Relaxed structures: P-6m2 WN(0001) on R-3c Al2O3(11-23)

12 cells of WN(0001) on 2 of Al2O3(11-23), with [2-1-10] along [1-100]; the film is strained by +0.0% and −3.6% in the plane and +1.5% along its normal. The learned potential PET-MAD placed the film on the substrate, for up to three pairs of terminations. DFT then relaxed up to 6 Å on each side of the interface, with the rest of the substrate held and the rest of the film rigid, and the same atoms of each slab alone.

The interface (64 Al, 48 N, 96 O and 48 W atoms), relaxed in r2SCAN+rVV10:
256
Lattice="2.2049 7.9246 0 -10.229 0 0 0 0 40.96" pbc="T T F"
Al -5.813 0.337 6.815
Al -0.699 0.337 6.815
O -7.489 0.616 6.824
O -2.375 0.616 6.824
O -6.798 3.357 6.984
O -1.683 3.357 6.984
O -6.132 5.739 7.009
O -1.018 5.739 7.009
O -4.039 3.881 7.095
O 1.076 3.881 7.095
Al -7.748 4.957 7.169
Al -2.634 4.957 7.169
O -3.515 6.601 7.241
O 1.599 6.601 7.241
O -9.819 1.463 7.322
O -4.705 1.463 7.322
Al -8.183 2.3 7.309
Al -3.068 2.3 7.309
Al -5.519 4.222 8
Al -0.405 4.222 8
Al -5.453 6.993 8.022
Al -0.339 6.993 8.022
O -7.453 4.918 8.993
O -2.339 4.918 8.993
O -6.737 7.645 9.13
O -1.623 7.645 9.13
Al -4.86 1.388 9.182
Al 0.255 1.388 9.182
O -8.221 2.165 9.151
O -3.106 2.165 9.151
O -6.328 0.231 9.255
O -1.214 0.231 9.255
O -4.831 5.72 9.296
O 0.283 5.72 9.296
Al -8.204 6.515 9.375
Al -3.09 6.515 9.375
O -5.661 3.009 9.469
O -0.547 3.009 9.469
Al -7.439 3.528 10.138
Al -2.324 3.528 10.138
Al -7.76 0.737 10.367
Al -2.645 0.737 10.367
O -9.59 1.24 11.031
O -4.476 1.24 11.031
O -8.905 4.016 11.189
O -3.791 4.016 11.189
Al -4.905 5.634 11.19
Al 0.209 5.634 11.19
O -8.23 6.443 11.189
O -3.115 6.443 11.189
O -7.023 2.07 11.423
O -1.909 2.07 11.423
Al -5.233 2.879 11.422
Al -0.119 2.879 11.422
O -6.348 4.497 11.423
O -1.233 4.497 11.423
O -5.673 7.27 11.592
O -0.558 7.27 11.592
Al -7.463 7.768 12.23
Al -2.348 7.768 12.23
Al -7.79 5.013 12.463
Al -2.676 5.013 12.463
O -4.466 5.512 13.101
O 0.649 5.512 13.101
O -5.995 0.361 13.27
O -0.881 0.361 13.27
Al -7.11 1.978 13.27
Al -1.996 1.978 13.27
O -5.32 2.788 13.27
O -0.206 2.788 13.27
O -8.553 0.841 13.504
O -3.438 0.841 13.504
O -7.023 6.339 13.504
O -1.909 6.339 13.504
Al -5.233 7.148 13.503
Al -0.119 7.148 13.503
O -7.878 3.615 13.673
O -2.763 3.615 13.673
Al -4.553 4.113 14.311
Al 0.561 4.113 14.311
Al -4.881 1.358 14.543
Al 0.234 1.358 14.543
O -6.671 1.856 15.181
O -1.556 1.856 15.181
O -5.995 4.63 15.35
O -0.881 4.63 15.35
Al -7.11 6.247 15.351
Al -1.996 6.247 15.351
O -5.32 7.057 15.35
O -0.206 7.057 15.35
O -9.228 2.683 15.584
O -4.114 2.683 15.584
Al -7.438 3.492 15.584
Al -2.323 3.492 15.584
O -8.553 5.11 15.584
O -3.438 5.11 15.584
O -7.878 7.884 15.753
O -2.763 7.884 15.753
Al -6.758 0.457 16.391
Al -1.643 0.457 16.391
Al -4.881 5.627 16.624
Al 0.234 5.627 16.624
O -6.671 6.125 17.262
O -1.556 6.125 17.262
O -8.2 0.974 17.431
O -3.086 0.974 17.431
Al -9.315 2.592 17.431
Al -4.201 2.592 17.431
O -7.525 3.401 17.431
O -2.411 3.401 17.431
O -5.649 1.457 17.674
O -0.53 1.456 17.676
O -4.106 6.964 17.672
O 1.012 6.957 17.665
Al -7.425 7.771 17.69
Al -2.314 7.78 17.697
O -4.968 4.22 17.811
O 0.148 4.22 17.832
Al -6.77 4.709 18.453
Al -1.66 4.738 18.483
Al -7.111 1.936 18.74
Al -1.982 1.965 18.729
O -8.884 2.428 19.403
O -3.749 2.491 19.376
O -8.194 5.216 19.488
O -3.081 5.286 19.488
Al -4.185 6.893 19.512
Al 0.933 6.879 19.487
Al -4.531 4.137 19.647
O -7.502 7.689 19.559
O -2.373 7.776 19.566
O -6.338 3.255 19.73
Al 0.577 4.075 19.684
O -5.649 5.745 19.674
O -0.523 5.763 19.715
O -1.212 3.295 19.752
O -7.178 0.569 19.991
O -2.031 0.606 19.969
Al -8.978 1.091 20.756
Al -3.845 1.303 20.793
Al -7.047 6.206 20.751
Al -1.877 6.422 20.773
O 1.348 6.66 21.321
O -4.686 4.079 21.39
O -3.688 6.769 21.371
O 0.453 3.914 21.484
Al -6.298 3.182 21.586
Al -1.197 3.27 21.628
Al -1.636 0.338 21.812
Al -6.73 0.369 21.916
O -0.199 1.382 21.886
O -5.313 1.645 21.863
O -6.272 7.339 21.932
O -1.168 7.738 21.933
O -7.78 1.901 22.027
O -2.615 2.261 21.974
O -7.228 4.684 21.975
O -1.935 5.026 21.989
Al -3.739 5.209 22.27
Al 1.291 5.164 22.306
W -6.41 6.985 24.07
W -3.208 0.024 24.177
W -0.357 0.984 24.153
W -7.885 1.676 24.172
W -5.188 2.064 24.183
W -2.538 2.674 24.154
W -7.155 4.328 24.27
W -1.777 5.349 24.263
W 0.289 3.58 24.393
W -3.739 7.362 24.438
W -4.542 4.742 24.541
W 1.022 6.239 24.506
N -7.833 7.381 25.545
N -1.987 1.222 25.619
N -7.536 0.035 25.675
N -4.728 0.625 25.726
N -9.457 1.982 25.709
N -6.732 2.645 25.696
N -3.968 3.102 25.689
N -1.322 3.882 25.778
N -8.727 4.606 25.822
N -3.203 5.817 25.803
N -0.629 6.546 25.809
N -6.1 5.307 25.874
W -0.46 0.825 27.113
W -7.899 1.511 27.143
W -6.511 6.863 27.14
W -3.171 0.216 27.164
W -5.208 2.154 27.156
W -2.453 2.777 27.152
W 0.256 3.474 27.182
W -7.19 4.128 27.216
W -4.477 4.786 27.208
W -1.708 5.436 27.213
W 0.998 6.138 27.219
W -3.764 7.468 27.153
N -3.309 5.915 28.641
N -4.779 0.612 28.668
N -2.023 1.292 28.674
N -9.522 1.939 28.677
N -6.771 2.599 28.667
N -4.037 3.267 28.665
N -1.286 3.911 28.672
N -8.789 4.585 28.656
N -6.03 5.257 28.675
N -0.556 6.575 28.664
N -8.067 7.23 28.656
N -5.301 7.899 28.666
W -3.208 0.189 30.09
W -0.467 0.849 30.09
W -7.955 1.51 30.09
W -5.214 2.17 30.09
W -2.473 2.831 30.09
W 0.268 3.491 30.09
W -7.22 4.151 30.09
W -4.479 4.812 30.09
W -1.738 5.472 30.09
W 1.003 6.133 30.09
W -6.485 6.793 30.09
W -3.744 7.453 30.09
N -4.769 0.623 31.482
N -2.027 1.283 31.482
N -9.515 1.944 31.482
N -6.775 2.604 31.482
N -4.034 3.265 31.482
N -1.292 3.925 31.482
N -8.781 4.585 31.482
N -6.04 5.246 31.482
N -3.299 5.906 31.482
N -0.558 6.566 31.482
N -8.046 7.227 31.482
N -5.305 7.887 31.482
W -3.167 0.182 33.009
W -0.426 0.842 33.009
W -7.914 1.503 33.009
W -5.173 2.163 33.009
W -2.432 2.823 33.009
W 0.309 3.484 33.009
W -7.179 4.144 33.009
W -4.438 4.804 33.009
W -1.697 5.465 33.009
W 1.043 6.125 33.009
W -6.445 6.786 33.009
W -3.703 7.446 33.009
N -4.723 0.614 34.159
N -1.982 1.275 34.159
N -9.47 1.935 34.159
N -6.729 2.596 34.159
N -3.988 3.256 34.159
N -1.247 3.916 34.159
N -8.735 4.577 34.159
N -5.994 5.237 34.159
N -3.253 5.897 34.159
N -0.512 6.558 34.159
N -8 7.218 34.159
N -5.259 7.879 34.159

The strained slab of P-6m2 WN(0001) alone (48 N and 48 W atoms), relaxed in r2SCAN+rVV10:
96
Lattice="2.2049 7.9246 0 -10.229 0 0 0 0 23.04" pbc="T T F"
W -3.25 0.17 6.559
W -0.509 0.831 6.559
W -7.997 1.491 6.559
W -5.256 2.151 6.559
W -2.515 2.812 6.559
W 0.226 3.472 6.559
W -7.262 4.132 6.559
W -4.521 4.793 6.559
W -1.78 5.453 6.559
W 0.961 6.114 6.559
W -6.527 6.774 6.559
W -3.786 7.434 6.559
N -4.788 0.599 8.014
N -2.047 1.26 8.014
N -9.536 1.92 8.014
N -6.795 2.581 8.014
N -4.054 3.241 8.014
N -1.313 3.901 8.014
N -8.801 4.562 8.014
N -6.06 5.222 8.014
N -3.319 5.883 8.014
N -0.578 6.543 8.014
N -8.066 7.203 8.014
N -5.324 7.864 8.014
W -3.211 0.166 9.443
W -0.47 0.826 9.443
W -7.958 1.486 9.443
W -5.217 2.147 9.443
W -2.476 2.807 9.443
W 0.265 3.468 9.443
W -7.223 4.128 9.443
W -4.482 4.788 9.443
W -1.741 5.449 9.443
W 1 6.109 9.443
W -6.488 6.77 9.443
W -3.747 7.43 9.443
N -4.788 0.602 10.926
N -2.047 1.263 10.926
N -9.535 1.923 10.926
N -6.794 2.583 10.926
N -4.053 3.244 10.926
N -1.312 3.904 10.926
N -8.8 4.564 10.926
N -6.059 5.225 10.926
N -3.318 5.885 10.926
N -0.577 6.546 10.926
N -8.065 7.206 10.926
N -5.324 7.867 10.926
W -3.216 0.165 12.36
W -0.475 0.826 12.36
W -7.963 1.486 12.36
W -5.222 2.146 12.36
W -2.481 2.807 12.36
W 0.26 3.467 12.36
W -7.228 4.128 12.36
W -4.487 4.788 12.36
W -1.746 5.448 12.36
W 0.995 6.109 12.36
W -6.493 6.769 12.36
W -3.752 7.429 12.36
N -4.777 0.599 13.752
N -2.036 1.26 13.752
N -9.524 1.92 13.752
N -6.783 2.58 13.752
N -4.042 3.241 13.752
N -1.301 3.901 13.752
N -8.789 4.562 13.752
N -6.048 5.222 13.752
N -3.307 5.882 13.752
N -0.566 6.543 13.752
N -8.054 7.203 13.752
N -5.313 7.864 13.752
W -3.176 0.158 15.279
W -0.435 0.818 15.279
W -7.923 1.479 15.279
W -5.182 2.139 15.279
W -2.441 2.8 15.279
W 0.3 3.46 15.279
W -7.188 4.12 15.279
W -4.447 4.781 15.279
W -1.706 5.441 15.279
W 1.035 6.102 15.279
W -6.453 6.762 15.279
W -3.712 7.422 15.279
N -4.731 0.591 16.429
N -1.99 1.251 16.429
N -9.478 1.911 16.429
N -6.737 2.572 16.429
N -3.996 3.232 16.429
N -1.255 3.893 16.429
N -8.743 4.553 16.429
N -6.002 5.213 16.429
N -3.261 5.874 16.429
N -0.52 6.534 16.429
N -8.008 7.194 16.429
N -5.267 7.855 16.429

The interface (64 Al, 48 N, 96 O and 48 W atoms), relaxed in r2SCAN+rVV10:
256
Lattice="2.2049 7.9246 0 -10.229 0 0 0 0 40.32" pbc="T T F"
Al -5.813 0.337 6.506
Al -0.699 0.337 6.506
O -7.489 0.616 6.516
O -2.375 0.616 6.516
O -6.798 3.357 6.676
O -1.683 3.357 6.676
O -6.132 5.739 6.701
O -1.018 5.739 6.701
O -4.039 3.881 6.787
O 1.076 3.881 6.787
Al -7.748 4.957 6.86
Al -2.634 4.957 6.86
O -3.515 6.601 6.933
O 1.599 6.601 6.933
O -9.819 1.463 7.013
O -4.705 1.463 7.013
Al -8.183 2.3 7.001
Al -3.068 2.3 7.001
Al -5.519 4.222 7.691
Al -0.405 4.222 7.691
Al -5.453 6.993 7.714
Al -0.339 6.993 7.714
O -7.453 4.918 8.684
O -2.339 4.918 8.684
O -8.221 2.165 8.843
O -3.106 2.165 8.843
O -6.737 7.645 8.822
O -1.623 7.645 8.822
O -6.328 0.231 8.947
O -1.214 0.231 8.947
Al -4.86 1.388 8.874
Al 0.255 1.388 8.874
O -4.831 5.72 8.988
O 0.283 5.72 8.988
Al -8.204 6.515 9.067
Al -3.09 6.515 9.067
O -5.661 3.009 9.161
O -0.547 3.009 9.161
Al -7.439 3.528 9.829
Al -2.324 3.528 9.829
Al -7.76 0.737 10.058
Al -2.645 0.737 10.058
O -9.59 1.24 10.723
O -4.476 1.24 10.723
O -8.905 4.016 10.881
O -3.791 4.016 10.881
Al -4.905 5.634 10.882
Al 0.209 5.634 10.882
O -8.23 6.443 10.881
O -3.115 6.443 10.881
O -7.023 2.07 11.115
O -1.909 2.07 11.115
Al -5.233 2.879 11.114
Al -0.119 2.879 11.114
O -6.348 4.497 11.115
O -1.233 4.497 11.115
O -5.673 7.27 11.284
O -0.558 7.27 11.284
Al -7.463 7.768 11.922
Al -2.348 7.768 11.922
Al -7.79 5.013 12.154
Al -2.676 5.013 12.154
O -4.466 5.512 12.792
O 0.649 5.512 12.792
O -5.995 0.361 12.961
O -0.881 0.361 12.961
Al -7.11 1.978 12.962
Al -1.996 1.978 12.962
O -5.32 2.788 12.961
O -0.206 2.788 12.961
O -8.553 0.841 13.195
O -3.438 0.841 13.195
O -7.023 6.339 13.195
O -1.909 6.339 13.195
Al -5.233 7.148 13.195
Al -0.119 7.148 13.195
O -7.878 3.615 13.364
O -2.763 3.615 13.364
Al -4.553 4.113 14.002
Al 0.561 4.113 14.002
Al -4.881 1.358 14.235
Al 0.234 1.358 14.235
O -6.671 1.856 14.873
O -1.556 1.856 14.873
O -5.995 4.63 15.042
O -0.881 4.63 15.042
Al -7.11 6.247 15.043
Al -1.996 6.247 15.043
O -5.32 7.057 15.042
O -0.206 7.057 15.042
O -9.228 2.683 15.276
O -4.114 2.683 15.276
Al -7.438 3.492 15.275
Al -2.323 3.492 15.275
O -8.553 5.11 15.276
O -3.438 5.11 15.276
O -7.878 7.884 15.445
O -2.763 7.884 15.445
Al -6.758 0.457 16.083
Al -1.643 0.457 16.083
Al -4.881 5.627 16.316
Al 0.234 5.627 16.316
O -6.671 6.125 16.953
O -1.556 6.125 16.953
O -8.2 0.974 17.123
O -3.086 0.974 17.123
Al -9.315 2.592 17.123
Al -4.201 2.592 17.123
O -7.525 3.401 17.123
O -2.411 3.401 17.123
O -4.102 6.947 17.337
O -5.644 1.456 17.35
O -0.53 1.454 17.36
O 1.012 6.95 17.354
Al -7.437 7.77 17.388
Al -2.315 7.771 17.376
O -4.961 4.227 17.515
O 0.158 4.227 17.519
Al -6.768 4.731 18.17
Al -1.644 4.72 18.166
Al -7.103 1.952 18.404
Al -1.983 1.953 18.424
O -8.883 2.457 19.078
O -3.766 2.461 19.066
O -8.205 5.264 19.226
O -3.096 5.256 19.2
Al -4.171 6.838 19.162
Al 0.936 6.864 19.201
O -2.411 7.686 19.233
O -7.55 7.695 19.261
O -6.312 3.289 19.4
O -1.19 3.286 19.418
Al -4.537 4.101 19.405
Al 0.581 4.108 19.426
O -5.634 5.737 19.413
O -0.507 5.741 19.4
O -7.108 0.533 19.55
O -2.008 0.554 19.618
Al -9.067 1.173 20.449
Al -3.902 1.166 20.425
Al -7.022 6.283 20.517
Al -1.874 6.302 20.476
Al -6.346 3.187 21.233
O -4.7 4.033 21.247
O -3.746 6.731 21.238
Al -1.222 3.206 21.287
O 0.422 4.037 21.253
O 1.345 6.701 21.308
Al -6.811 0.432 21.383
O -5.394 1.548 21.383
O -0.308 1.545 21.444
O -7.75 2.06 21.495
O -2.646 2.085 21.515
O -6.266 7.603 21.461
O -1.172 7.6 21.475
Al -1.725 0.417 21.585
O -7.143 4.799 21.632
O -2.001 4.826 21.569
Al -3.644 5.135 22.024
Al -8.787 5.088 22.174
N -1.957 0.562 23.842
N -9.46 1.25 23.936
N -6.731 1.909 23.95
N -3.99 2.566 23.947
N -1.245 3.235 23.883
N -8.736 3.941 23.887
N -3.312 5.21 23.902
N -0.496 5.859 23.924
N -8.011 6.492 23.926
N -5.251 7.19 23.948
N -2.521 7.848 23.945
N -5.998 4.551 23.961
W -0.415 0.146 25.083
W -7.92 0.811 25.105
W -5.167 1.469 25.086
W -2.419 2.125 25.067
W 0.308 2.795 25.071
W -7.178 3.454 25.112
W -4.452 4.095 25.143
W -1.695 4.769 25.101
W -6.445 6.094 25.104
W -3.703 6.76 25.131
W -0.959 7.405 25.066
W 1.031 5.439 25.17
N -2.01 0.588 26.568
N -9.5 1.252 26.61
N -6.759 1.907 26.626
N -4.019 2.558 26.618
N -1.272 3.225 26.577
N -8.764 3.884 26.591
N -6.031 4.551 26.62
N -3.286 5.211 26.587
N -0.554 5.881 26.602
N -8.023 6.54 26.608
N -5.289 7.2 26.62
N -2.55 7.863 26.621
W -0.436 0.153 28.006
W -7.924 0.813 28.022
W -5.179 1.469 28.022
W -2.433 2.127 27.998
W 0.303 2.792 28.004
W -7.192 3.451 28.021
W -4.441 4.111 28.021
W -1.708 4.769 28.005
W 1.039 5.432 28.02
W -6.454 6.095 28.022
W -3.706 6.751 28.018
W -0.967 7.42 28.004
N -2.001 0.587 29.454
N -9.489 1.247 29.454
N -6.748 1.908 29.454
N -4.007 2.568 29.454
N -1.266 3.228 29.454
N -8.755 3.889 29.454
N -6.013 4.549 29.454
N -3.272 5.21 29.454
N -0.532 5.87 29.454
N -8.02 6.53 29.454
N -5.279 7.191 29.454
N -2.538 7.851 29.454
W -0.423 0.151 30.921
W -7.911 0.812 30.921
W -5.17 1.472 30.921
W -2.429 2.133 30.921
W 0.312 2.793 30.921
W -7.176 3.453 30.921
W -4.435 4.114 30.921
W -1.694 4.774 30.921
W 1.047 5.435 30.921
W -6.441 6.095 30.921
W -3.7 6.755 30.921
W -0.959 7.416 30.921
N -1.994 0.586 32.322
N -9.482 1.246 32.322
N -6.741 1.907 32.322
N -4 2.567 32.322
N -1.259 3.227 32.322
N -8.747 3.888 32.322
N -6.006 4.548 32.322
N -3.265 5.208 32.322
N -0.524 5.869 32.322
N -8.012 6.529 32.322
N -5.271 7.19 32.322
N -2.53 7.85 32.322
W -0.438 0.158 33.757
W -7.926 0.818 33.757
W -5.185 1.478 33.757
W -2.443 2.139 33.757
W 0.297 2.799 33.757
W -7.191 3.46 33.757
W -4.449 4.12 33.757
W -1.708 4.78 33.757
W 1.032 5.441 33.757
W -6.456 6.101 33.757
W -3.715 6.761 33.757
W -0.974 7.422 33.757

The strained slab of P-6m2 WN(0001) alone (48 N and 48 W atoms), relaxed in r2SCAN+rVV10:
96
Lattice="2.2049 7.9246 0 -10.229 0 0 0 0 23.04" pbc="T T F"
N -2.041 0.591 6.614
N -9.529 1.251 6.614
N -6.788 1.911 6.614
N -4.047 2.572 6.614
N -1.306 3.232 6.614
N -8.794 3.892 6.614
N -6.053 4.553 6.614
N -3.312 5.213 6.614
N -0.571 5.874 6.614
N -8.059 6.534 6.614
N -5.318 7.194 6.614
N -2.577 7.855 6.614
W -0.487 0.155 7.763
W -7.975 0.815 7.763
W -5.234 1.476 7.762
W -2.493 2.136 7.762
W 0.248 2.796 7.762
W -7.24 3.457 7.763
W -4.499 4.117 7.763
W -1.758 4.777 7.763
W 0.983 5.438 7.762
W -6.505 6.098 7.762
W -3.764 6.759 7.762
W -1.023 7.419 7.762
N -2.074 0.597 9.286
N -9.562 1.258 9.286
N -6.821 1.918 9.286
N -4.08 2.578 9.286
N -1.339 3.239 9.286
N -8.827 3.899 9.286
N -6.086 4.559 9.286
N -3.345 5.22 9.286
N -0.604 5.88 9.286
N -8.092 6.541 9.286
N -5.351 7.201 9.286
N -2.61 7.861 9.286
W -0.492 0.158 10.684
W -7.98 0.818 10.684
W -5.239 1.479 10.684
W -2.498 2.139 10.684
W 0.243 2.8 10.685
W -7.245 3.46 10.685
W -4.504 4.12 10.684
W -1.763 4.781 10.684
W 0.978 5.441 10.684
W -6.51 6.102 10.684
W -3.769 6.762 10.684
W -1.028 7.422 10.684
N -2.067 0.597 12.126
N -9.555 1.257 12.126
N -6.814 1.917 12.126
N -4.073 2.578 12.126
N -1.332 3.238 12.126
N -8.82 3.898 12.126
N -6.079 4.559 12.126
N -3.338 5.219 12.126
N -0.597 5.88 12.126
N -8.085 6.54 12.126
N -5.344 7.2 12.126
N -2.603 7.861 12.126
W -0.489 0.161 13.592
W -7.977 0.822 13.592
W -5.236 1.482 13.592
W -2.495 2.142 13.592
W 0.246 2.803 13.592
W -7.242 3.463 13.592
W -4.501 4.123 13.592
W -1.76 4.784 13.592
W 0.981 5.444 13.592
W -6.507 6.105 13.592
W -3.766 6.765 13.592
W -1.025 7.425 13.592
N -2.059 0.596 14.993
N -9.547 1.256 14.993
N -6.806 1.916 14.993
N -4.065 2.577 14.993
N -1.324 3.237 14.993
N -8.812 3.897 14.993
N -6.071 4.558 14.993
N -3.33 5.218 14.993
N -0.589 5.879 14.993
N -8.077 6.539 14.993
N -5.336 7.199 14.993
N -2.595 7.86 14.993
W -0.503 0.167 16.429
W -7.991 0.828 16.429
W -5.25 1.488 16.429
W -2.509 2.148 16.429
W 0.232 2.809 16.429
W -7.256 3.469 16.429
W -4.515 4.13 16.429
W -1.774 4.79 16.429
W 0.967 5.45 16.429
W -6.521 6.111 16.429
W -3.78 6.771 16.429
W -1.039 7.432 16.429
